Relaxed crystal structures

Ca2MgFe(CO3)4 (P-1), relaxed in r2SCAN+U:
{"group": "P-1", "cell": {"a": 4.834, "b": 6.027, "c": 7.738, "alpha": 106.51, "beta": 90.07, "gamma": 90.61}, "sites": [["Ca", "1a", 0, 0, 0], ["Ca", "1h", 0.5, 0.5, 0.5], ["Mg", "1b", 0, 0, 0.5], ["Fe", "1e", 0.5, 0.5, 0], ["C", "2i", 0.0019, 0.4863, 0.755], ["C", "2i", 0.5004, 0.0125, 0.7413], ["O", "2i", 0.1137, 0.3449, 0.6172], ["O", "2i", 0.1543, 0.6169, 0.8805], ["O", "2i", 0.2355, 0.0032, 0.2737], ["O", "2i", 0.2624, 0.4963, 0.2351], ["O", "2i", 0.342, 0.8876, 0.6172], ["O", "2i", 0.3928, 0.1472, 0.8848]]}

KFeGe2SiO8 (P-1), relaxed in r2SCAN+U:
{"group": "P-1", "cell": {"a": 7.825, "b": 8.282, "c": 7.54, "alpha": 102.67, "beta": 104.39, "gamma": 113.76}, "sites": [["K", "2i", 0.2783, 0.2695, 0.1347], ["Fe", "2i", 0.8032, 0.1896, 0.2184], ["Ge", "2i", 0.1888, 0.8459, 0.2357], ["Si", "2i", 0.575, 0.8217, 0.3526], ["Ge", "2i", 0.8058, 0.5909, 0.3445], ["O", "2i", 0.8447, 0.1207, 0.9848], ["O", "2i", 0.5969, 0.6323, 0.2892], ["O", "2i", 0.6503, 0.9604, 0.2389], ["O", "2i", 0.9429, 0.7057, 0.2152], ["O", "2i", 0.6889, 0.3482, 0.231], ["O", "2i", 0.3322, 0.7374, 0.3011], ["O", "2i", 0.0661, 0.3216, 0.4055], ["O", "2i", 0.3016, 0.0748, 0.4099]]}

CsFeGe2O6 (I41/a), relaxed in r2SCAN+U:
{"group": "I4_1/a", "origin": 2, "cell": {"a": 13.946, "c": 14.733}, "sites": [["Cs", "16f", 0.3679, 0.3586, 0.1223], ["Ge", "16f", 0.0582, 0.3871, 0.1722], ["Fe", "16f", 0.1661, 0.6081, 0.1306], ["Ge", "16f", 0.3958, 0.6428, 0.0846], ["O", "16f", 0.1234, 0.3167, 0.0945], ["O", "16f", 0.0855, 0.504, 0.1466], ["O", "16f", 0.1417, 0.6896, 0.2296], ["O", "16f", 0.1068, 0.6734, 0.0344], ["O", "16f", 0.2955, 0.577, 0.1168], ["O", "16f", 0.4826, 0.6205, 0.1697]]}

Cs2LiFe(AsO4)2 (Pc), relaxed in r2SCAN+U:
{"group": "Pc", "cell": {"a": 5.585, "b": 9.623, "c": 9.403, "beta": 89.42}, "sites": [["Cs", "2a", 0.25, 0.4703, 0.003], ["Cs", "2a", 0.7459, 0.0351, 0.9993], ["Fe", "2a", 0.2642, 0.1611, 0.3118], ["Li", "2a", 0.7431, 0.3298, 0.6808], ["As", "2a", 0.2401, 0.8316, 0.1901], ["As", "2a", 0.7683, 0.6638, 0.8035], ["O", "2a", 0.3634, 0.9868, 0.2462], ["O", "2a", 0.2548, 0.8515, 0.0077], ["O", "2a", 0.9564, 0.8225, 0.2424], ["O", "2a", 0.4156, 0.7032, 0.2423], ["O", "2a", 0.851, 0.5128, 0.7355], ["O", "2a", 0.758, 0.674, 0.9782], ["O", "2a", 0.4946, 0.7146, 0.7354], ["O", "2a", 0.9651, 0.7895, 0.7378]]}

Rb2Fe2SnSi5O16 (P1), relaxed in r2SCAN+U:
{"group": "P1", "cell": {"a": 7.826, "b": 8.303, "c": 7.529, "alpha": 102.56, "beta": 104.33, "gamma": 112.37}, "sites": [["Rb", "1a", 0.293, 0.277, 0.142], ["Rb", "1a", 0.7225, 0.7217, 0.8988], ["Fe", "1a", 0.8285, 0.1841, 0.2334], ["Fe", "1a", 0.2184, 0.8002, 0.8317], ["Sn", "1a", 0.841, 0.5898, 0.3927], ["Si", "1a", 0.2183, 0.8611, 0.2752], ["Si", "1a", 0.8148, 0.1675, 0.782], ["Si", "1a", 0.6022, 0.8406, 0.3808], ["Si", "1a", 0.4159, 0.1613, 0.6768], ["Si", "1a", 0.1843, 0.3956, 0.6754], ["O", "1a", 0.8613, 0.14, 0.9905], ["O", "1a", 0.1963, 0.8901, 0.0697], ["O", "1a", 0.6177, 0.6482, 0.3356], ["O", "1a", 0.359, 0.33, 0.7359], ["O", "1a", 0.6824, 0.9533, 0.2464], ["O", "1a", 0.3456, 0.0155, 0.7824], ["O", "1a", 0.9993, 0.7249, 0.2619], ["O", "1a", 0.0237, 0.3052, 0.7743], ["O", "1a", 0.6964, 0.3281, 0.2453], ["O", "1a", 0.3025, 0.6182, 0.7818], ["O", "1a", 0.366, 0.7715, 0.3331], ["O", "1a", 0.6579, 0.2532, 0.7394], ["O", "1a", 0.0766, 0.3278, 0.4413], ["O", "1a", 0.9508, 0.675, 0.6713], ["O", "1a", 0.3104, 0.0666, 0.4395], ["O", "1a", 0.7225, 0.9642, 0.6133]]}

Rb2Fe2SnSi5O16 (P1), relaxed in r2SCAN+U:
{"group": "P1", "cell": {"a": 7.907, "b": 8.18, "c": 7.493, "alpha": 103.96, "beta": 103.26, "gamma": 111.89}, "sites": [["Rb", "1a", 0.293, 0.277, 0.142], ["Rb", "1a", 0.7078, 0.6864, 0.8612], ["Fe", "1a", 0.8228, 0.1667, 0.2322], ["Fe", "1a", 0.1849, 0.7582, 0.7665], ["Si", "1a", 0.8222, 0.5625, 0.3565], ["Sn", "1a", 0.2099, 0.8256, 0.2482], ["Si", "1a", 0.8093, 0.1445, 0.7807], ["Si", "1a", 0.6058, 0.8093, 0.3691], ["Si", "1a", 0.4233, 0.1445, 0.6574], ["Si", "1a", 0.1731, 0.358, 0.6662], ["O", "1a", 0.8533, 0.112, 0.9858], ["O", "1a", 0.1501, 0.8559, -0.0006], ["O", "1a", 0.6491, 0.628, 0.3262], ["O", "1a", 0.3489, 0.2984, 0.7401], ["O", "1a", 0.6641, 0.9313, 0.2354], ["O", "1a", 0.3283, -0.0446, 0.6994], ["O", "1a", 0.956, 0.6645, 0.2416], ["O", "1a", 0.0161, 0.2805, 0.7725], ["O", "1a", 0.7173, 0.336, 0.2491], ["O", "1a", 0.2857, 0.5851, 0.7602], ["O", "1a", 0.3695, 0.702, 0.3108], ["O", "1a", 0.6617, 0.2418, 0.7538], ["O", "1a", 0.0681, 0.2694, 0.4306], ["O", "1a", 0.9318, 0.6292, 0.5879], ["O", "1a", 0.3588, 0.0915, 0.4199], ["O", "1a", 0.7119, 0.9388, 0.603]]}

K6Fe6SnSi17O48 (P1), relaxed in r2SCAN+U:
{"group": "P1", "cell": {"a": 11.858, "b": 12.268, "c": 8.663, "alpha": 89.72, "beta": 93.78, "gamma": 66.51}, "sites": [["K", "1a", 0.059, 0.037, 0.23], ["K", "1a", 0.7326, 0.6934, 0.5814], ["K", "1a", 0.3971, 0.3603, 0.9096], ["K", "1a", 0.9399, 0.9463, 0.795], ["K", "1a", 0.2806, 0.2815, 0.4558], ["K", "1a", 0.6174, 0.6202, 0.113], ["Fe", "1a", 0.4215, 0.7662, 0.4145], ["Fe", "1a", 0.0777, 0.445, 0.756], ["Fe", "1a", 0.75, 0.1112, 0.0966], ["Fe", "1a", 0.6025, 0.1997, 0.6074], ["Fe", "1a", 0.9293, 0.5297, 0.2754], ["Fe", "1a", 0.259, 0.86, 0.9534], ["Sn", "1a", 0.2315, -0.0158, 0.597], ["Si", "1a", 0.7579, 0.4103, 0.4339], ["Si", "1a", 0.4448, 0.0729, 0.7779], ["Si", "1a", 0.1005, 0.7336, 0.1131], ["Si", "1a", 0.2386, 0.5745, 0.5974], ["Si", "1a", 0.5734, 0.9083, 0.2627], ["Si", "1a", 0.9047, 0.2463, 0.9214], ["Si", "1a", 0.9948, 0.2396, 0.5937], ["Si", "1a", 0.6752, 0.8995, 0.9393], ["Si", "1a", 0.3401, 0.56, 0.2692], ["Si", "1a", 1, 0.7386, 0.438], ["Si", "1a", 0.3379, 0.0782, 0.0961], ["Si", "1a", 0.6702, 0.4198, 0.7574], ["Si", "1a", 0.8989, 0.6631, 0.9379], ["Si", "1a", 0.5589, 0.3264, 0.2699], ["Si", "1a", 0.7812, 0.9801, 0.4311], ["Si", "1a", 0.1125, 0.314, 0.0934], ["Si", "1a", 0.4403, 0.651, 0.7666], ["O", "1a", 0.2081, 0.4703, 0.6714], ["O", "1a", 0.8694, 0.1467, 1], ["O", "1a", 0.5494, 0.8013, 0.3407], ["O", "1a", 0.7949, 0.5054, 0.3478], ["O", "1a", 0.1313, 0.8402, 0.049], ["O", "1a", 0.4795, 0.1757, 0.7087], ["O", "1a", 0.091, 0.1249, 0.5115], ["O", "1a", 0.7763, 0.7795, 0.8712], ["O", "1a", 0.4309, 0.4351, 0.2005], ["O", "1a", 0.8974, 0.8595, 0.5021], ["O", "1a", 0.2344, 0.1977, 0.1625], ["O", "1a", 0.5673, 0.5372, 0.8284], ["O", "1a", 0.0459, 0.3414, 0.6197], ["O", "1a", 0.7304, -0.0026, 0.9681], ["O", "1a", 0.4089, 0.6483, 0.2897], ["O", "1a", 0.9495, 0.6361, 0.4178], ["O", "1a", 0.2816, 0.9826, 0.0567], ["O", "1a", 0.6212, 0.3178, 0.7275], ["O", "1a", 0.3441, 0.0589, 0.6542], ["O", "1a", 1.0054, 0.7119, 0.987], ["O", "1a", 0.6539, 0.3875, 0.3253], ["O", "1a", 0.6716, 0.9372, 0.3747], ["O", "1a", 0.0059, 0.2661, 0.0398], ["O", "1a", 0.3387, 0.5969, 0.7148], ["O", "1a", 0.2723, 0.8978, 0.4096], ["O", "1a", 0.9374, 0.5794, 0.7916], ["O", "1a", 0.6069, 0.2438, 0.1243], ["O", "1a", 0.7429, 0.0639, 0.5777], ["O", "1a", 0.0719, 0.3978, 0.2398], ["O", "1a", 0.4023, 0.7293, 0.9179], ["O", "1a", 0.8724, 0.2839, 0.4735], ["O", "1a", 0.5611, 0.945, 0.8066], ["O", "1a", 0.2222, 0.6105, 0.1426], ["O", "1a", 0.1175, 0.6983, 0.5662], ["O", "1a", 0.4491, 0.0293, 0.2327], ["O", "1a", 0.7886, 0.3739, 0.8848], ["O", "1a", 0.8217, 0.038, 0.2891], ["O", "1a", 0.4649, 0.7217, 0.6244], ["O", "1a", 0.1489, 0.3721, 0.9484], ["O", "1a", 0.1768, 0.9161, 0.7599], ["O", "1a", 0.5278, 0.2617, 0.4123], ["O", "1a", 0.8632, 0.6056, 0.0835], ["O", "1a", 0.0383, 0.7747, 0.2755], ["O", "1a", 0.7051, 0.4668, 0.5981], ["O", "1a", 0.3885, 0.1177, 0.9443], ["O", "1a", 0.9636, 0.1955, 0.7582], ["O", "1a", 0.2966, 0.5294, 0.4324], ["O", "1a", 0.6289, 0.8622, 0.0964]]}

K2Fe2SnSi5O16 (P1), relaxed in r2SCAN+U:
{"group": "P1", "cell": {"a": 7.699, "b": 8.25, "c": 7.484, "alpha": 102.1, "beta": 104.38, "gamma": 113.69}, "sites": [["K", "1a", 0.293, 0.277, 0.142], ["K", "1a", 0.7323, 0.7484, 0.9138], ["Fe", "1a", 0.8311, 0.1946, 0.2453], ["Fe", "1a", 0.2181, 0.8187, 0.8419], ["Sn", "1a", 0.8286, 0.5958, 0.4019], ["Si", "1a", 0.2132, 0.8808, 0.2871], ["Si", "1a", 0.8276, 0.1773, 0.7956], ["Si", "1a", 0.595, 0.8452, 0.3918], ["Si", "1a", 0.4271, 0.1867, 0.6877], ["Si", "1a", 0.2025, 0.4216, 0.6905], ["O", "1a", 0.8709, 0.1474, 1.0046], ["O", "1a", 0.1924, 0.9073, 0.0791], ["O", "1a", 0.5946, 0.6441, 0.3452], ["O", "1a", 0.3901, 0.3686, 0.748], ["O", "1a", 0.6819, 0.9571, 0.2557], ["O", "1a", 0.3368, 0.0408, 0.7919], ["O", "1a", 0.9854, 0.7473, 0.274], ["O", "1a", 0.0467, 0.3186, 0.7944], ["O", "1a", 0.6888, 0.3311, 0.2475], ["O", "1a", 0.3175, 0.6478, 0.7966], ["O", "1a", 0.3565, 0.787, 0.3497], ["O", "1a", 0.6732, 0.266, 0.751], ["O", "1a", 0.0838, 0.3489, 0.4558], ["O", "1a", 0.9416, 0.6782, 0.6825], ["O", "1a", 0.3159, 0.0923, 0.4488], ["O", "1a", 0.7289, 0.9709, 0.6255]]}

KFeSi3O8 (P-1), relaxed in r2SCANh:
{"group": "P-1", "cell": {"a": 7.629, "b": 8.106, "c": 7.362, "alpha": 104.34, "beta": 103.47, "gamma": 113.27}, "sites": [["K", "2i", 0.2885, 0.2663, 0.1345], ["Fe", "2i", 0.8208, 0.1979, 0.21], ["Si", "2i", 0.1871, 0.833, 0.2441], ["Si", "2i", 0.5851, 0.8281, 0.3364], ["Si", "2i", 0.8116, 0.593, 0.3548], ["O", "2i", 0.8625, 0.1407, 0.9668], ["O", "2i", 0.6216, 0.6404, 0.2884], ["O", "2i", 0.6667, 0.9545, 0.2102], ["O", "2i", 0.9734, 0.695, 0.2561], ["O", "2i", 0.7075, 0.361, 0.2525], ["O", "2i", 0.3381, 0.7381, 0.274], ["O", "2i", 0.0838, 0.3205, 0.404], ["O", "2i", 0.3011, 0.0479, 0.4217]]}

Rb6Fe6SnSi17O48 (P1), relaxed in r2SCAN+U:
{"group": "P1", "cell": {"a": 12.033, "b": 12.388, "c": 8.813, "alpha": 88.55, "beta": 91.94, "gamma": 65.68}, "sites": [["Rb", "1a", 0.059, 0.037, 0.23], ["Rb", "1a", 0.7295, 0.6978, 0.5797], ["Rb", "1a", 0.398, 0.3613, 0.9071], ["Rb", "1a", 0.9463, 0.9354, 0.7763], ["Rb", "1a", 0.2858, 0.274, 0.4355], ["Rb", "1a", 0.623, 0.6089, 0.0932], ["Fe", "1a", 0.4201, 0.7666, 0.403], ["Fe", "1a", 0.0774, 0.4459, 0.7455], ["Fe", "1a", 0.7511, 0.1104, 0.0855], ["Fe", "1a", 0.609, 0.1903, 0.598], ["Fe", "1a", 0.9357, 0.5215, 0.2655], ["Fe", "1a", 0.2669, 0.8513, 0.9456], ["Sn", "1a", 0.241, 0.9851, 0.5959], ["Si", "1a", 0.7677, 0.4021, 0.4254], ["Si", "1a", 0.4551, 0.0608, 0.7653], ["Si", "1a", 0.11, 0.7234, 0.1038], ["Si", "1a", 0.234, 0.5773, 0.5855], ["Si", "1a", 0.5695, 0.9113, 0.2503], ["Si", "1a", 0.901, 0.2474, 0.9092], ["Si", "1a", 0.9997, 0.2434, 0.5886], ["Si", "1a", 0.6816, 0.9006, 0.9361], ["Si", "1a", 0.345, 0.561, 0.2644], ["Si", "1a", 0.0008, 0.7295, 0.4203], ["Si", "1a", 0.3385, 0.0674, 0.0788], ["Si", "1a", 0.6708, 0.4085, 0.7423], ["Si", "1a", 0.909, 0.6613, 0.9372], ["Si", "1a", 0.5697, 0.3252, 0.2687], ["Si", "1a", 0.7766, 0.9724, 0.4116], ["Si", "1a", 0.1085, 0.3069, 0.0727], ["Si", "1a", 0.4373, 0.6433, 0.7456], ["O", "1a", 0.2056, 0.4728, 0.6601], ["O", "1a", 0.8692, 0.1463, -0.0117], ["O", "1a", 0.5431, 0.8063, 0.3277], ["O", "1a", 0.8023, 0.4991, 0.3413], ["O", "1a", 0.1402, 0.829, 0.0379], ["O", "1a", 0.4872, 0.1657, 0.7004], ["O", "1a", 0.1082, 0.1323, 0.5163], ["O", "1a", 0.7922, 0.7836, 0.8772], ["O", "1a", 0.445, 0.4377, 0.2047], ["O", "1a", 0.8876, 0.8466, 0.4751], ["O", "1a", 0.2255, 0.1846, 0.1342], ["O", "1a", 0.557, 0.5222, 0.8031], ["O", "1a", 0.0374, 0.3519, 0.6111], ["O", "1a", 0.723, 1.0062, 0.9572], ["O", "1a", 0.4023, 0.6564, 0.2765], ["O", "1a", 0.9645, 0.6198, 0.4047], ["O", "1a", 0.2994, 0.9603, 0.0583], ["O", "1a", 0.6366, 0.2989, 0.7181], ["O", "1a", 0.369, 0.0387, 0.6365], ["O", "1a", 0.0212, 0.6983, 0.9814], ["O", "1a", 0.6693, 0.3778, 0.3181], ["O", "1a", 0.661, 0.9417, 0.3623], ["O", "1a", -0.0034, 0.2705, 0.0234], ["O", "1a", 0.327, 0.604, 0.7], ["O", "1a", 0.272, 0.8969, 0.4141], ["O", "1a", 0.9415, 0.581, 0.7909], ["O", "1a", 0.6131, 0.2446, 0.1238], ["O", "1a", 0.7446, 0.0532, 0.5578], ["O", "1a", 0.0728, 0.3872, 0.2193], ["O", "1a", 0.4049, 0.7208, 0.8945], ["O", "1a", 0.8852, 0.2776, 0.4642], ["O", "1a", 0.5739, 0.9361, 0.8024], ["O", "1a", 0.2321, 0.6014, 0.1375], ["O", "1a", 0.111, 0.6992, 0.5505], ["O", "1a", 0.4467, 0.0329, 0.2126], ["O", "1a", 0.7818, 0.373, 0.8727], ["O", "1a", 0.8196, 0.0284, 0.2707], ["O", "1a", 0.4689, 0.709, 0.6045], ["O", "1a", 0.1476, 0.3643, 0.9301], ["O", "1a", 0.1839, 0.9251, 0.7635], ["O", "1a", 0.5366, 0.2621, 0.4104], ["O", "1a", 0.8708, 0.6048, 0.081], ["O", "1a", 0.0426, 0.7664, 0.2615], ["O", "1a", 0.7095, 0.4551, 0.5865], ["O", "1a", 0.385, 0.1045, 0.9226], ["O", "1a", 0.9636, 0.1993, 0.7486], ["O", "1a", 0.2987, 0.5323, 0.4256], ["O", "1a", 0.6338, 0.8631, 0.0908]]}

Rb6Fe6SnSi17O48 (P1), relaxed in r2SCAN+U:
{"group": "P1", "cell": {"a": 12.153, "b": 12.333, "c": 8.717, "alpha": 88.17, "beta": 90.98, "gamma": 65.18}, "sites": [["Rb", "1a", 0.059, 0.037, 0.23], ["Rb", "1a", 0.712, 0.7262, 0.5641], ["Rb", "1a", 0.3958, 0.387, 0.8939], ["Rb", "1a", 0.9538, 0.954, 0.7398], ["Rb", "1a", 0.2899, 0.302, 0.407], ["Rb", "1a", 0.6165, 0.6305, 0.091], ["Fe", "1a", 0.4075, 0.7975, 0.3943], ["Fe", "1a", 0.2325, 0.6101, 0.5736], ["Fe", "1a", 0.7424, 0.1321, 0.0607], ["Fe", "1a", 0.5968, 0.2142, 0.5817], ["Fe", "1a", 0.9322, 0.5459, 0.2613], ["Fe", "1a", 0.2656, 0.875, 0.9155], ["Sn", "1a", 0.0662, 0.4711, 0.7288], ["Si", "1a", 0.7772, 0.4099, 0.4131], ["Si", "1a", 0.4408, 0.0786, 0.7419], ["Si", "1a", 0.1103, 0.7384, 0.0718], ["Si", "1a", 0.005, 0.2535, 0.576], ["Si", "1a", 0.5575, 0.9373, 0.2335], ["Si", "1a", 0.8995, 0.2583, 0.9017], ["Si", "1a", 0.2387, 0.0164, 0.5843], ["Si", "1a", 0.6691, 0.9292, 0.9132], ["Si", "1a", 0.3428, 0.5902, 0.2377], ["Si", "1a", 0.9945, 0.7536, 0.4002], ["Si", "1a", 0.3271, 0.0865, 0.0631], ["Si", "1a", 0.6687, 0.421, 0.7369], ["Si", "1a", 0.8989, 0.6893, 0.9278], ["Si", "1a", 0.5727, 0.3534, 0.2486], ["Si", "1a", 0.7612, 0.9961, 0.3897], ["Si", "1a", 0.0968, 0.3234, 0.0678], ["Si", "1a", 0.4449, 0.6639, 0.7374], ["O", "1a", 0.2075, 0.4794, 0.6527], ["O", "1a", 0.8743, 0.1508, 0.9739], ["O", "1a", 0.5337, 0.8302, 0.3115], ["O", "1a", 0.8054, 0.5156, 0.339], ["O", "1a", 0.1366, 0.8456, -0.0019], ["O", "1a", 0.4706, 0.1831, 0.6666], ["O", "1a", 0.1236, 0.1414, 0.5217], ["O", "1a", 0.7879, 0.8129, 0.862], ["O", "1a", 0.4621, 0.4773, 0.179], ["O", "1a", 0.8671, 0.8644, 0.4405], ["O", "1a", 0.2154, 0.2036, 0.1242], ["O", "1a", 0.5664, 0.5439, 0.7984], ["O", "1a", 0.0308, 0.3711, 0.587], ["O", "1a", 0.7013, 0.0411, 0.9245], ["O", "1a", 0.3732, 0.7043, 0.2533], ["O", "1a", 0.9737, 0.6322, 0.4059], ["O", "1a", 0.2874, 0.9794, 0.0503], ["O", "1a", 0.6231, 0.3182, 0.7151], ["O", "1a", 0.3517, 0.0509, 0.625], ["O", "1a", 1.0232, 0.7083, 0.9503], ["O", "1a", 0.685, 0.3865, 0.298], ["O", "1a", 0.6406, 0.9747, 0.3477], ["O", "1a", -0.0124, 0.2867, 0.0199], ["O", "1a", 0.3346, 0.6253, 0.7204], ["O", "1a", 0.2703, 0.9336, 0.4384], ["O", "1a", 0.9169, 0.6029, 0.7825], ["O", "1a", 0.6086, 0.2701, 0.103], ["O", "1a", 0.7348, 0.0772, 0.5381], ["O", "1a", 0.0635, 0.4073, 0.2117], ["O", "1a", 0.4174, 0.7562, 0.8748], ["O", "1a", 0.8983, 0.2836, 0.4443], ["O", "1a", 0.5638, 0.9554, 0.7794], ["O", "1a", 0.2358, 0.6185, 0.1033], ["O", "1a", 0.0906, 0.7489, 0.5325], ["O", "1a", 0.4337, 0.0573, 0.1948], ["O", "1a", 0.778, 0.3811, 0.8684], ["O", "1a", 0.8071, 0.0484, 0.2459], ["O", "1a", 0.4771, 0.7137, 0.5787], ["O", "1a", 0.1353, 0.3813, 0.9211], ["O", "1a", 0.1981, 0.9622, 0.7311], ["O", "1a", 0.5323, 0.2964, 0.3935], ["O", "1a", 0.8638, 0.6385, 0.0806], ["O", "1a", 0.0371, 0.7796, 0.2304], ["O", "1a", 0.7182, 0.4543, 0.578], ["O", "1a", 0.3723, 0.1235, 0.9029], ["O", "1a", 0.9656, 0.2165, 0.7388], ["O", "1a", 0.3012, 0.5466, 0.3916], ["O", "1a", 0.6257, 0.8908, 0.0731]]}
